Relaxed surfaces of AgHg3 (Pm-3m)

Miller indices refer to the conventional cell with roughly a = 4.4 Å. A slab's termination, or an adsorbate's site, needn't be the most stable one. Unless it was free, the lattice is the bulk crystal's, which may come from another functional.

A (210) slab (14 Ag and 42 Hg atoms), relaxed in r2SCAN with the first 20 atoms held:
56
Lattice="8.8808 0 0 0 9.929 0 0 0 28.3006" pbc="T T F"
Hg 2.22 0 12.165
Hg 6.661 0 12.165
Hg 0 4.965 12.165
Hg 4.44 4.965 12.165
Hg 2.22 2.979 13.157
Hg 6.661 2.979 13.157
Ag 0 7.943 13.157
Ag 4.44 7.943 13.157
Hg 0 0.993 14.15
Hg 4.44 0.993 14.15
Hg 2.22 5.957 14.15
Hg 6.661 5.957 14.15
Ag 0 3.972 15.143
Ag 4.44 3.972 15.143
Hg 2.22 8.936 15.143
Hg 6.661 8.936 15.143
Hg 2.22 1.986 16.136
Hg 6.661 1.986 16.136
Hg 0 6.95 16.136
Hg 4.44 6.95 16.136
Hg 0.842 3.157 6.647
Hg 3.847 2.162 6.774
Hg 7.485 8.55 7.592
Hg 1.893 9.677 7.662
Hg 2.186 5.496 8.219
Ag 8.448 1.243 8.408
Ag 6.269 6.194 8.528
Hg 4.155 8.013 8.46
Hg 5.631 0.765 9.046
Hg 7.767 3.893 9.054
Hg 4.672 3.987 9.23
Ag 8.824 6.465 9.707
Hg 2.117 2.385 9.877
Hg 0.102 9.165 10.344
Hg 2.521 7.063 11.001
Ag 8.494 2.087 11.184
Hg 6.41 7.129 11.209
Ag 4.533 2.001 11.398
Ag 0.092 9.914 16.903
Hg 1.97 4.786 17.091
Ag 4.054 9.828 17.117
Hg 6.961 4.852 17.3
Hg 4.542 2.75 17.957
Hg 6.557 9.53 18.424
Ag 4.384 5.45 18.594
Hg 0.231 7.927 19.071
Hg 3.327 8.021 19.246
Hg 1.191 1.22 19.255
Hg 8.595 3.902 19.841
Ag 1.829 5.721 19.773
Ag 4.007 0.743 19.892
Hg 6.626 6.419 20.082
Hg 6.334 2.238 20.639
Hg 3.044 3.365 20.708
Hg 8.287 9.753 21.527
Hg 5.283 8.757 21.654

A (210) slab (7 Ag and 21 Hg atoms), relaxed in r2SCAN with the first 12 atoms held:
28
Lattice="4.4404 0 0 0 9.929 0 0 0 27.3077" pbc="T T F"
Hg 2.22 0 11.172
Hg 0 4.965 11.172
Hg 2.22 2.979 12.165
Ag 0 7.943 12.165
Hg 0 0.993 13.157
Hg 2.22 5.957 13.157
Ag 0 3.972 14.15
Hg 2.22 8.936 14.15
Hg 2.22 1.986 15.143
Hg 0 6.95 15.143
Ag 0 0 16.136
Hg 2.22 4.965 16.136
Hg 0 5.958 5.872
Hg 2.22 8.275 7.032
Hg 2.22 4.894 8.112
Hg 2.22 2.066 8.511
Hg 0 9.797 8.617
Ag 0 6.871 8.685
Ag 0 2.172 10.401
Hg 2.22 7.135 10.377
Hg 2.22 8.014 17.293
Hg 0 3.367 17.676
Hg 2.22 0.971 17.919
Ag 0 6.183 17.99
Ag 0 1.312 19.648
Hg 2.22 5.661 19.837
Hg 0 8.461 19.776
Hg 2.22 2.83 20.637

A (110) slab (5 Ag and 15 Hg atoms), relaxed in r2SCAN with the first 10 atoms held:
20
Lattice="4.4404 0 0 0 6.2797 0 0 0 30.0992" pbc="T T F"
Ag 0 0 11.91
Hg 0 3.14 11.91
Hg 2.22 1.57 13.48
Hg 2.22 4.71 13.48
Hg 0 0 15.05
Ag 0 3.14 15.05
Hg 2.22 1.57 16.619
Hg 2.22 4.71 16.619
Ag 0 0 18.189
Hg 0 3.14 18.189
Hg 2.22 5.318 6.742
Hg 0 1.106 7.917
Hg 2.22 3.021 9.007
Ag 0 4.728 9.544
Hg 2.22 0.196 10.162
Hg 2.22 0.196 19.937
Ag 0 4.728 20.556
Hg 2.22 3.021 21.092
Hg 0 1.106 22.182
Hg 2.22 5.318 23.358

A (211) slab (14 Ag and 42 Hg atoms), relaxed in r2SCAN with the first 20 atoms held:
56
Lattice="7.691 0 0 0 12.5593 0 0 0 27.0895" pbc="T T F"
Ag 5.127 0 11.732
Hg 5.127 3.14 11.732
Ag 5.127 6.28 11.732
Hg 5.127 9.419 11.732
Hg 0 1.57 12.638
Hg 0 4.71 12.638
Hg 0 7.85 12.638
Hg 0 10.989 12.638
Hg 2.564 0 13.545
Ag 2.564 3.14 13.545
Hg 2.564 6.28 13.545
Ag 2.564 9.419 13.545
Hg 5.127 1.57 14.451
Hg 5.127 4.71 14.451
Hg 5.127 7.85 14.451
Hg 5.127 10.989 14.451
Ag 0 0 15.358
Hg 0 3.14 15.358
Ag 0 6.28 15.358
Hg 0 9.419 15.358
Hg 3.31 3.997 7.54
Hg 1.861 1.487 7.597
Hg 3.296 8.612 7.564
Hg 1.856 11.126 7.588
Hg 5.705 2.271 8.184
Hg 1.192 6.281 8.152
Hg 5.703 10.346 8.162
Ag 4.219 0.022 8.892
Ag 4.034 6.303 9.046
Hg 6.487 7.758 9.343
Hg 6.485 4.861 9.378
Hg 7.224 0.031 9.675
Ag 0.464 2.744 9.887
Ag 0.453 9.876 9.884
Hg 2.777 1.545 10.847
Hg 2.48 4.64 10.79
Hg 2.444 7.937 10.785
Hg 2.796 11.014 10.837
Hg 2.45 4.702 16.203
Hg 2.421 11.036 16.244
Hg 2.443 1.574 16.266
Hg 2.435 7.853 16.252
Ag 4.78 3.099 16.907
Ag 4.674 9.459 16.889
Hg 6.147 11.692 17.722
Hg 6.747 4.812 17.961
Hg 6.507 7.764 18.068
Ag 1.143 0.026 18.303
Ag 1.322 6.355 18.428
Hg 6.756 1.89 18.706
Hg 4.024 5.425 18.789
Hg 3.689 1.549 19.169
Hg 0.61 9.862 19.195
Hg 3.583 11.186 19.329
Hg 3.301 8.287 19.372
Hg 1.537 3.543 19.453
